Relaxed structures from a DFT study of these cases:
- an O vacancy with added F near the interface of amorphous HfO2 on amorphous InGa3Zn2O8
- an O vacancy near the interface of amorphous HfO2 on amorphous InGa3Zn2O8

They can include metastable forms and reference structures, such as a clean host or a free molecule. Learned potentials proposed many of the starting structures, and made any amorphous part.

A periodic cell (FGa30Hf40In10O159Zn20, net moment 1 μB), relaxed in r2SCAN:
260
Lattice="11 0 0 0 11 0 0 0 25.96" pbc="T T T"
Ga 0.874 4.828 0.209
O 0.642 1.321 0.369
Ga 1.826 9.34 0.552
O 4.287 10.981 0.643
O 4.532 5.721 0.717
O 0.576 8.01 0.79
O 10.279 5.812 0.95
O 3.471 8.449 0.901
Zn 4.779 1.878 0.995
In 9.736 2.437 1.088
O 7.695 9.964 1.31
Zn 7.29 0.854 1.714
O 1.845 5.497 1.683
O 7.185 5.86 1.704
Zn 7.089 7.967 1.789
In 9.786 9.819 1.829
O 1.035 10.35 1.923
Ga 1.404 1.287 2.128
O 6.237 2.611 2.125
Zn 5.733 4.563 2.112
Ga 4.505 9.77 2.089
O 3.16 2.019 2.166
Ga 0.517 6.767 2.27
O 9.052 7.784 2.308
O 0.59 3.036 2.362
O 9.336 0.862 2.459
O 8.89 3.716 2.544
Ga 8.898 5.6 2.529
In 3.474 6.762 2.469
Zn 2.648 3.828 2.707
O 5.237 8.073 2.849
O 5.763 0.053 2.969
O 1.712 7.858 3.147
O 4.247 4.901 3.374
O 3.338 10.161 3.466
Zn 7.571 2.833 3.637
O 10.591 5.795 3.558
Zn 4.05 1 3.706
Ga 1.499 9.662 3.732
Ga 0.169 4.065 3.877
O 1.172 0.76 4.048
O 10.31 9.645 3.978
O 8.167 6.061 4.272
In 10.081 0.798 4.505
In 9.064 7.954 4.484
Ga 6.743 10.655 4.459
O 1.901 4.259 4.559
Ga 5.449 7.893 4.71
O 7.104 8.89 4.676
O 8.005 1 4.912
O 3.455 6.895 4.872
O 10.23 2.97 5.019
O 6.592 3.569 5.074
O 3.682 1.992 5.246
Ga 3.464 5.049 5.167
Ga 7.204 5.198 5.533
O 1.613 9.322 5.593
O 5.879 6.439 5.711
O 5.861 0.244 5.965
In 1.897 1.284 6.007
Ga 2.747 8.023 6.124
Zn 5.061 2.913 6.154
O 4.563 8.697 6.338
O 9.72 7.921 6.457
O 10.81 0.346 6.552
Zn 0.002 9.337 6.675
Ga 7.437 1.13 6.75
Ga 10.425 3.415 6.791
O 4.069 4.53 6.849
Ga 4.721 10.392 7.1
O 1.05 2.699 7.304
O 7.903 5.209 7.267
O 10.502 5.169 7.273
O 3.019 0.05 7.39
Zn 5.637 7.229 7.413
O 6.29 2.338 7.567
O 9.071 2.33 7.56
Ga 9.097 6.629 7.61
O 2.019 7.436 7.713
O 8.291 10.772 7.767
Ga 9.907 0.644 8.2
Zn 0.919 5.879 8.236
O 7.381 7.657 8.24
O 5.745 10.426 8.62
In 7.676 3.624 8.657
O 0.367 9.836 8.666
Ga 4.197 4.666 8.775
Ga 7.419 9.441 8.832
O 4.527 6.652 8.893
Ga 2.172 10.36 8.879
Zn 1.736 2.666 9.024
Zn 5.434 1.542 9.168
O 3.742 2.878 9.171
O 10.18 6.912 9.213
Ga 2.828 7.4 9.45
O 5.999 4.619 9.628
O 2.336 5.476 9.598
O 3.428 9.191 9.559
O 1.931 0.789 9.981
O 9.884 1.03 10.042
Ga 10.695 8.687 9.997
O 7.152 2.066 10.068
O 8.922 9.357 10.123
In 6.307 6.652 10.193
O 8.847 4.181 10.459
O 6.381 8.843 10.475
O 1.313 7.844 10.626
Ga 4.828 9.912 10.646
Ga 9.527 5.897 10.673
O 4.837 0.732 10.807
O 1.071 3.166 10.762
Ga 8.279 0.967 11.003
Zn 0.452 0.454 11.123
In 3.293 2.006 11.212
O 8.13 6.889 11.222
Ga 1.807 4.821 11.367
Zn 7.15 3.492 11.499
Ga 7.902 8.843 11.648
O 3.486 4.035 11.723
O 10.947 5.365 11.721
O 5.033 6.689 11.87
O 0.065 9.608 11.887
In 10.21 3.173 12.012
O 7.641 10.72 12.193
O 4.426 9.385 12.357
O 8.305 2.139 12.509
Ga 4.695 5.069 12.536
Ga 1.116 8.067 12.514
O 10.927 1.308 12.809
O 2.755 0.963 12.941
O 2.077 6.341 12.851
O 6.215 4.145 12.966
Zn 5.598 8.086 13.159
O 1.25 3.736 13.348
O 7.481 8.352 13.348
O 10.567 7.424 13.521
Zn 10.366 10.454 13.453
Zn 3.415 10.252 13.626
O 9.706 4.245 13.902
Hf 0.26 5.523 13.863
Hf 7.363 0.765 14.056
Hf 1.481 1.946 14.098
O 2.087 8.627 14.094
O 4.295 5.237 14.408
Zn 8.886 7.724 14.429
O 5.686 2.017 14.683
Hf 3.172 6.92 14.717
O 8.907 10.64 14.705
Hf 5.787 4.016 15.021
O 4.902 7.948 14.975
O 0.55 10.844 15.075
O 6.113 10.604 15.27
O 8.399 2.07 15.354
O 1.601 5.712 15.391
O 2.93 2.39 15.518
O 3.316 10.55 15.542
O 7.408 4.97 15.605
O 0.218 2.283 15.707
F 10.041 5.945 15.713
Hf 9.187 3.885 15.857
Hf 9.915 0.792 16.1
Hf 4.585 0.993 16.108
O 7.999 7.891 16.112
Hf 1.576 9.467 16.156
Hf 6.179 8.841 16.417
O 2.71 7.642 16.632
O 0.017 8.069 16.706
O 5.425 3.906 17.014
O 0.01 4.179 17.075
Hf 1.807 2.996 17.154
Hf 0.844 6.261 17.214
O 5.518 7.143 17.53
O 10.148 10.356 17.498
O 5.931 1.17 17.602
O 8.493 4.257 17.73
Hf 9.15 8.463 17.75
Hf 6.882 5.573 17.79
O 9.518 1.839 17.853
O 3.488 1.879 17.898
O 4.97 9.658 17.939
O 7.513 9.676 17.887
O 2.156 10.091 17.896
O 2.256 4.809 18.047
O 1.019 1.765 18.526
Hf 3.734 8.04 18.452
O 8.265 6.82 18.659
Hf 5.28 2.818 18.799
Hf 10.096 3.648 18.924
O 10.793 5.748 18.941
O 1.688 7.457 18.975
Hf 10.095 0.423 19.236
Hf 6.426 10.919 19.219
Hf 2.687 0.489 19.322
O 6.112 4.727 19.413
O 10.174 8.406 19.538
O 3.878 6.439 19.705
O 6.932 2.059 19.774
O 4.636 0.909 19.981
Hf 1.822 5.581 19.991
O 3.261 9.391 20.087
O 8.395 10.784 20.101
O 0.786 10.776 20.171
O 0.769 3.868 20.328
O 8.882 4.512 20.27
O 4.2 3.432 20.436
O 9.872 2.075 20.454
Hf 9.49 6.489 20.46
Hf 0.99 8.76 20.527
O 6.162 9.742 20.936
O 2.367 1.6 21.119
Hf 4.782 5.3 21.209
Hf 7.627 3.227 21.271
O 0.451 6.769 21.275
O 8.071 7.678 21.297
Hf 0.558 2.26 21.558
O 2.696 5.575 21.789
Hf 8.134 9.617 21.806
Hf 4.386 9.029 21.873
O 10.308 9.451 21.925
Hf 4.216 1.998 22.01
O 6.678 4.884 21.978
O 5.325 7.168 22.018
O 2.297 8.429 22.159
O 6.24 2.118 22.476
O 9.176 5.725 22.459
O 4.226 10.948 22.508
O 8.713 2.814 22.926
O 4.278 3.959 22.91
Hf 7.268 6.668 22.95
O 0.482 3.47 23.124
Hf 1.646 6.753 23.111
O 0.447 0.918 23.23
O 7.248 8.689 23.487
O 8.703 10.748 23.477
Hf 10.69 10.129 23.751
Hf 9.655 4.385 23.884
O 3.174 1.7 24.002
O 0.324 8.177 23.961
O 4.302 8.908 24.009
Hf 7.109 2.182 24.396
O 3.124 6.356 24.413
O 0.327 5.773 24.521
O 5.818 5.95 24.454
Hf 3.926 10.845 24.553
O 6.076 0.29 24.656
Hf 1.279 2.177 24.67
O 8.502 6.512 24.722
Hf 4.161 4.472 24.806
O 1.922 10.263 24.936
O 8.035 3.901 25.064
Hf 7.515 9.961 25.151
O 5.431 2.976 25.387
Hf 10.196 7.34 25.41
Hf 4.662 7.444 25.367
O 10.679 3.482 25.518
O 2.341 3.813 25.47
O 9.618 9.397 25.505
Zn 7.205 5.456 25.816
O 8.215 1.248 25.855
O 6.322 8.373 25.947

A periodic cell (FGa30Hf40In10O159Zn20, charge +1), relaxed in r2SCAN:
260
Lattice="11 0 0 0 11 0 0 0 25.96" pbc="T T T"
O 6.307 8.385 -0.001
Ga 0.873 4.843 0.193
O 0.643 1.331 0.372
Ga 1.818 9.354 0.551
O 4.528 5.736 0.724
O 4.291 10.982 0.654
O 0.544 8.046 0.816
O 10.276 5.827 0.948
O 3.458 8.454 0.907
Zn 4.774 1.883 0.986
In 9.748 2.429 1.091
O 7.695 9.965 1.32
Zn 7.286 0.852 1.721
O 1.838 5.498 1.679
O 7.185 5.856 1.704
Zn 7.081 7.965 1.788
In 9.785 9.81 1.833
O 1.037 10.358 1.937
Ga 1.408 1.283 2.132
O 6.227 2.608 2.133
Zn 5.721 4.566 2.082
Ga 4.503 9.767 2.094
O 3.161 2.017 2.176
Ga 0.515 6.766 2.271
O 9.036 7.779 2.326
O 0.593 3.023 2.383
O 9.34 0.856 2.473
O 8.898 3.712 2.543
Ga 8.9 5.597 2.523
In 3.473 6.756 2.458
Zn 2.637 3.83 2.7
O 5.231 8.067 2.858
O 5.77 0.047 2.991
O 1.716 7.846 3.157
O 4.248 4.89 3.371
O 3.342 10.157 3.476
Zn 7.561 2.856 3.621
O 10.593 5.788 3.558
Zn 4.058 1 3.701
Ga 1.506 9.65 3.736
Ga 0.17 4.06 3.889
O 10.307 9.628 3.99
O 1.173 0.743 4.068
O 8.174 6.034 4.28
In 10.083 0.785 4.51
In 9.057 7.934 4.487
Ga 6.74 10.629 4.478
O 1.905 4.258 4.565
Ga 5.443 7.861 4.715
O 7.097 8.863 4.689
O 8.018 0.947 4.949
O 3.476 6.883 4.875
O 10.234 2.957 5.028
O 6.61 3.538 5.095
Ga 3.477 5.032 5.164
O 3.692 1.958 5.264
Ga 7.216 5.172 5.543
O 1.62 9.303 5.6
O 5.895 6.415 5.72
O 5.872 0.2 6.002
In 1.913 1.228 6.013
Ga 2.755 8.002 6.128
Zn 5.075 2.877 6.166
O 4.572 8.664 6.357
O 9.722 7.881 6.459
O 10.81 0.309 6.56
Zn 0 9.301 6.67
Ga 7.453 1.073 6.779
Ga 10.444 3.373 6.801
O 4.087 4.504 6.842
Ga 4.735 10.348 7.136
O 1.068 2.646 7.299
O 10.517 5.119 7.309
O 7.923 5.177 7.275
O 3.03 0.005 7.398
Zn 5.658 7.204 7.42
O 6.312 2.299 7.575
O 9.093 2.284 7.57
Ga 9.113 6.594 7.624
O 2.032 7.398 7.71
O 8.303 10.72 7.809
Ga 9.923 0.593 8.217
Zn 0.927 5.853 8.264
O 7.392 7.617 8.271
In 7.703 3.578 8.659
O 0.367 9.803 8.661
O 5.76 10.372 8.658
Ga 4.211 4.636 8.771
O 4.546 6.614 8.889
Ga 7.444 9.391 8.894
Ga 2.175 10.309 8.884
Zn 1.765 2.623 9.011
Zn 5.453 1.53 9.186
O 3.767 2.847 9.158
O 10.187 6.893 9.217
Ga 2.849 7.361 9.449
O 3.455 9.151 9.533
O 6.021 4.582 9.614
O 2.359 5.436 9.596
O 1.949 0.746 9.966
O 9.897 0.976 10.049
Ga 10.717 8.68 10.03
O 7.189 2.003 10.065
In 6.314 6.615 10.205
O 8.937 9.287 10.179
O 8.859 4.149 10.445
O 6.411 8.806 10.529
O 1.341 7.827 10.602
Ga 4.851 9.89 10.626
O 1.104 3.098 10.748
Ga 9.545 5.867 10.671
O 4.854 0.713 10.816
Ga 8.304 0.902 11.032
Zn 0.488 0.464 11.15
In 3.292 1.969 11.213
O 8.13 6.816 11.249
Ga 1.823 4.755 11.377
Zn 7.142 3.449 11.473
O 3.509 3.99 11.711
O 10.98 5.304 11.662
Ga 7.939 8.743 11.735
O 5.001 6.684 11.842
O 0.117 9.624 11.869
In 10.211 3.163 12.02
O 7.711 10.634 12.241
O 4.391 9.395 12.335
O 8.27 2.107 12.51
Ga 4.667 5.072 12.53
Ga 1.149 8.05 12.49
O 10.868 1.284 12.807
O 2.143 6.311 12.835
O 2.7 0.951 12.928
O 6.226 4.18 12.911
Zn 5.539 8.106 13.136
O 1.222 3.722 13.31
O 10.605 7.401 13.349
O 7.448 8.19 13.418
Zn 10.318 10.357 13.462
Zn 3.386 10.256 13.621
O 9.67 4.31 13.841
Hf 0.252 5.592 13.807
Hf 7.349 0.78 14.063
Hf 1.421 1.935 14.089
O 2.09 8.624 14.093
O 4.318 5.223 14.41
Zn 8.097 6.841 14.548
O 5.645 2.045 14.661
Hf 3.165 6.913 14.719
O 8.882 10.666 14.725
Hf 5.848 4.039 14.97
O 4.901 7.937 14.976
O 0.538 10.902 15.082
O 8.341 2.113 15.348
O 6.079 10.628 15.26
O 7.485 5.124 15.375
O 1.579 5.734 15.376
O 2.855 2.368 15.521
O 3.307 10.555 15.538
O 0.078 2.376 15.629
F 10.027 5.977 15.654
Hf 9.287 3.869 15.818
Hf 9.876 0.811 16.09
Hf 4.564 1.016 16.098
Hf 1.558 9.492 16.148
O 7.83 7.73 16.273
Hf 6.125 8.886 16.45
O 2.676 7.664 16.628
O 10.988 8.1 16.708
O 5.552 3.997 16.963
O 0.021 4.221 17.076
Hf 1.805 3.045 17.157
Hf 0.843 6.309 17.203
O 10.137 10.391 17.497
O 5.926 1.23 17.582
O 8.478 4.362 17.607
O 5.426 7.213 17.574
Hf 9.133 8.489 17.735
O 9.492 1.896 17.84
Hf 6.878 5.713 17.785
O 7.512 9.744 17.839
O 3.506 1.964 17.898
O 2.162 10.1 17.891
O 2.262 4.856 18.048
O 4.946 9.735 17.953
O 1.02 1.764 18.465
Hf 3.68 8.106 18.464
O 8.242 6.886 18.738
Hf 5.306 2.901 18.762
Hf 10.049 3.706 18.903
O 10.766 5.798 18.924
O 1.652 7.505 18.975
Hf 10.073 0.466 19.226
Hf 6.41 10.972 19.206
Hf 2.688 0.528 19.307
O 6.068 4.85 19.372
O 10.146 8.46 19.529
O 3.827 6.515 19.737
O 6.927 2.134 19.759
O 4.639 0.946 19.973
Hf 1.795 5.627 19.988
O 3.234 9.455 20.099
O 8.374 10.83 20.1
O 8.824 4.559 20.22
O 0.768 10.834 20.165
O 0.739 3.895 20.286
O 9.855 2.126 20.438
O 4.236 3.465 20.42
Hf 9.473 6.526 20.463
Hf 0.959 8.812 20.532
O 6.151 9.768 20.919
O 2.368 1.65 21.094
Hf 4.768 5.34 21.188
Hf 7.634 3.253 21.289
O 0.433 6.807 21.274
O 8.078 7.715 21.331
Hf 0.551 2.292 21.54
O 2.667 5.576 21.787
Hf 8.109 9.655 21.806
Hf 4.375 9.057 21.869
O 10.301 9.487 21.924
Hf 4.225 2.024 21.987
O 6.665 4.909 21.961
O 5.318 7.195 22.025
O 2.289 8.45 22.151
O 9.156 5.713 22.45
O 6.247 2.137 22.479
O 4.228 10.975 22.508
O 8.722 2.816 22.933
O 4.274 3.976 22.898
Hf 7.251 6.69 22.949
O 0.482 3.487 23.115
Hf 1.641 6.776 23.102
O 0.446 0.937 23.216
O 7.216 8.721 23.489
O 8.69 10.77 23.486
Hf 10.679 10.156 23.75
Hf 9.657 4.395 23.88
O 3.173 1.721 24.003
O 0.322 8.204 23.965
O 4.289 8.931 24.009
Hf 7.11 2.196 24.403
O 3.115 6.369 24.413
O 0.319 5.793 24.516
O 5.806 5.965 24.456
Hf 3.928 10.869 24.553
O 6.074 0.312 24.672
Hf 1.278 2.186 24.663
O 8.492 6.555 24.718
Hf 4.155 4.482 24.789
O 1.922 10.29 24.945
O 8.027 3.928 25.05
Hf 7.505 9.967 25.155
O 5.427 2.995 25.395
Hf 10.192 7.358 25.406
Hf 4.648 7.461 25.359
O 10.678 3.493 25.519
O 2.337 3.826 25.464
O 9.608 9.415 25.511
Zn 7.204 5.482 25.808
O 8.213 1.274 25.876

A periodic cell (FGa30Hf40In10O159Zn20, charge +1), relaxed in r2SCAN:
260
Lattice="11 0 0 0 11 0 0 0 25.96" pbc="T T T"
O 6.285 8.396 0.007
Ga 0.875 4.826 0.198
O 0.646 1.323 0.392
Ga 1.812 9.356 0.562
O 4.527 5.724 0.74
O 4.29 10.978 0.662
O 10.286 5.823 0.948
O 0.483 8.096 0.862
O 3.445 8.446 0.913
Zn 4.789 1.873 0.998
In 9.756 2.429 1.1
O 7.717 9.957 1.306
Zn 7.304 0.843 1.708
O 1.839 5.509 1.675
O 7.184 5.845 1.707
Zn 7.083 7.961 1.779
In 9.805 9.79 1.821
O 1.069 10.371 1.956
Ga 1.421 1.289 2.142
O 6.239 2.61 2.14
Zn 5.718 4.561 2.088
Ga 4.505 9.764 2.097
O 3.174 2.02 2.185
Ga 0.518 6.771 2.276
O 9.018 7.766 2.339
O 0.606 3.034 2.38
O 9.352 0.846 2.466
Ga 8.897 5.609 2.534
In 3.475 6.755 2.468
O 8.915 3.719 2.558
Zn 2.639 3.832 2.709
O 5.235 8.068 2.859
O 5.78 0.048 2.972
O 1.725 7.85 3.159
O 4.245 4.892 3.384
O 3.364 10.155 3.499
Zn 7.568 2.857 3.626
O 10.593 5.8 3.563
Zn 4.068 1.002 3.712
Ga 1.521 9.656 3.74
Ga 0.16 4.067 3.881
O 10.308 9.63 3.983
O 1.178 0.758 4.076
O 8.176 6.042 4.295
In 10.085 0.784 4.499
In 9.053 7.946 4.493
Ga 6.746 10.643 4.463
O 1.893 4.261 4.572
Ga 5.441 7.878 4.716
O 7.095 8.88 4.702
O 8.016 0.973 4.926
O 3.466 6.89 4.883
O 10.237 2.959 5.027
O 6.614 3.546 5.102
Ga 3.461 5.042 5.169
O 3.684 1.99 5.256
Ga 7.205 5.186 5.548
O 1.614 9.312 5.601
O 5.883 6.429 5.721
O 5.854 0.245 5.961
In 1.9 1.283 6.012
Ga 2.747 8.014 6.128
Zn 5.063 2.906 6.162
O 4.561 8.688 6.348
O 9.719 7.908 6.464
O 10.806 0.332 6.556
Ga 7.435 1.122 6.749
Zn 0.001 9.324 6.673
Ga 10.424 3.404 6.794
O 4.07 4.526 6.85
Ga 4.72 10.387 7.096
O 1.04 2.673 7.317
O 7.911 5.199 7.281
O 10.504 5.151 7.293
O 3.018 0.042 7.387
Zn 5.635 7.223 7.417
O 6.292 2.326 7.575
O 9.067 2.321 7.56
Ga 9.096 6.622 7.62
O 2.017 7.422 7.712
O 8.286 10.763 7.767
Ga 9.902 0.634 8.192
O 7.381 7.649 8.236
Zn 0.915 5.873 8.252
O 5.745 10.416 8.611
In 7.675 3.612 8.665
O 0.373 9.822 8.663
Ga 4.197 4.665 8.777
Ga 7.416 9.431 8.829
O 4.523 6.65 8.893
Ga 2.172 10.354 8.878
Zn 1.741 2.668 9.028
Zn 5.438 1.538 9.173
O 3.743 2.877 9.168
O 10.178 6.906 9.216
Ga 2.824 7.393 9.45
O 5.997 4.621 9.606
O 2.337 5.47 9.601
O 3.426 9.182 9.553
O 1.929 0.785 9.971
O 9.891 1.012 10.025
Ga 10.695 8.685 10.002
O 7.154 2.062 10.076
O 8.921 9.347 10.114
In 6.302 6.644 10.197
O 8.846 4.177 10.449
O 6.381 8.837 10.466
O 1.311 7.833 10.621
Ga 4.825 9.902 10.645
Ga 9.524 5.888 10.679
O 4.823 0.722 10.791
O 1.078 3.163 10.762
Ga 8.296 0.967 11.002
Zn 0.459 0.449 11.121
In 3.289 2.001 11.216
O 8.127 6.883 11.212
Ga 1.812 4.816 11.385
Zn 7.175 3.484 11.519
Ga 7.901 8.843 11.643
O 3.495 4.027 11.717
O 10.939 5.351 11.722
O 5.031 6.678 11.867
O 0.062 9.595 11.872
In 10.229 3.171 12.035
O 7.645 10.72 12.181
O 4.431 9.376 12.353
O 8.337 2.137 12.5
Ga 4.7 5.058 12.543
Ga 1.117 8.053 12.512
O 10.938 1.293 12.799
O 2.073 6.323 12.841
O 2.758 0.95 12.934
O 6.222 4.137 12.967
Zn 5.601 8.076 13.161
O 1.243 3.722 13.343
O 7.486 8.345 13.339
O 10.563 7.414 13.512
Zn 10.377 10.444 13.451
Zn 3.419 10.239 13.628
O 9.705 4.238 13.911
Hf 0.257 5.516 13.874
Hf 7.366 0.751 14.063
Hf 1.489 1.929 14.106
O 2.089 8.613 14.083
O 4.3 5.23 14.407
Zn 8.886 7.717 14.432
O 5.691 2.009 14.686
Hf 3.176 6.914 14.721
O 8.916 10.625 14.698
Hf 5.79 4.007 15.033
O 4.905 7.94 14.972
O 0.564 10.844 15.064
O 6.12 10.593 15.264
O 8.401 2.056 15.351
O 1.603 5.706 15.392
O 2.934 2.381 15.516
O 3.317 10.539 15.539
O 7.415 4.955 15.614
O 0.216 2.282 15.702
F 10.043 5.933 15.717
Hf 9.194 3.869 15.873
Hf 9.921 0.784 16.095
Hf 4.588 0.98 16.111
O 8.003 7.878 16.113
Hf 1.574 9.459 16.163
Hf 6.183 8.831 16.422
O 2.714 7.638 16.631
O 0.021 8.058 16.705
O 5.423 3.908 17.02
O 0.017 4.172 17.084
Hf 1.813 2.99 17.159
Hf 0.85 6.252 17.223
O 5.524 7.14 17.532
O 10.162 10.346 17.489
O 5.939 1.17 17.598
O 8.5 4.252 17.745
O 9.527 1.837 17.842
Hf 6.888 5.568 17.797
Hf 9.155 8.454 17.751
O 3.494 1.869 17.895
O 4.972 9.659 17.93
O 7.521 9.671 17.881
O 2.156 10.08 17.899
O 2.262 4.802 18.052
O 1.027 1.757 18.527
Hf 3.737 8.037 18.456
O 8.27 6.816 18.669
Hf 5.283 2.813 18.802
Hf 10.105 3.645 18.936
O 10.799 5.742 18.951
O 1.693 7.45 18.98
Hf 10.1 0.418 19.228
Hf 6.433 10.916 19.213
Hf 2.697 0.48 19.322
O 6.126 4.716 19.424
O 10.178 8.399 19.54
O 3.886 6.434 19.703
O 6.936 2.056 19.776
O 4.645 0.906 19.979
Hf 1.828 5.574 19.998
O 3.271 9.39 20.088
O 8.4 10.778 20.095
O 0.786 10.775 20.178
O 0.782 3.857 20.337
O 8.901 4.512 20.297
O 9.887 2.067 20.443
O 4.204 3.428 20.441
Hf 9.492 6.491 20.475
Hf 0.991 8.758 20.528
O 6.161 9.735 20.919
O 2.382 1.58 21.123
Hf 4.787 5.299 21.21
Hf 7.619 3.232 21.269
O 0.452 6.763 21.286
O 8.072 7.675 21.313
Hf 0.573 2.235 21.551
O 2.705 5.579 21.794
Hf 8.124 9.619 21.802
Hf 4.393 9.029 21.876
O 10.306 9.433 21.933
Hf 4.226 1.994 22.013
O 6.68 4.89 21.989
O 5.318 7.166 22.025
O 2.301 8.43 22.155
O 6.246 2.121 22.488
O 9.172 5.739 22.508
O 4.251 10.947 22.521
O 8.73 2.787 22.905
O 4.28 3.953 22.915
Hf 7.256 6.679 22.967
O 0.51 3.447 23.123
Hf 1.652 6.759 23.113
O 0.45 0.91 23.236
O 7.186 8.716 23.468
O 8.694 10.744 23.474
Hf 10.684 10.126 23.749
Hf 9.693 4.338 23.844
O 3.188 1.698 24.012
O 0.363 8.19 23.994
O 4.28 8.904 24.018
Hf 7.117 2.196 24.402
O 3.112 6.343 24.432
O 0.319 5.771 24.515
O 5.803 5.954 24.47
Hf 3.941 10.843 24.563
O 6.087 0.304 24.687
Hf 1.293 2.155 24.68
Hf 4.161 4.467 24.804
O 8.448 6.654 24.765
O 8.041 3.948 25.006
O 1.929 10.292 24.958
Hf 7.511 9.944 25.141
O 5.444 2.989 25.407
Hf 10.196 7.337 25.406
Hf 4.643 7.443 25.374
O 10.683 3.477 25.519
O 2.344 3.802 25.48
O 9.613 9.41 25.493
Zn 7.224 5.479 25.809
O 8.226 1.296 25.877
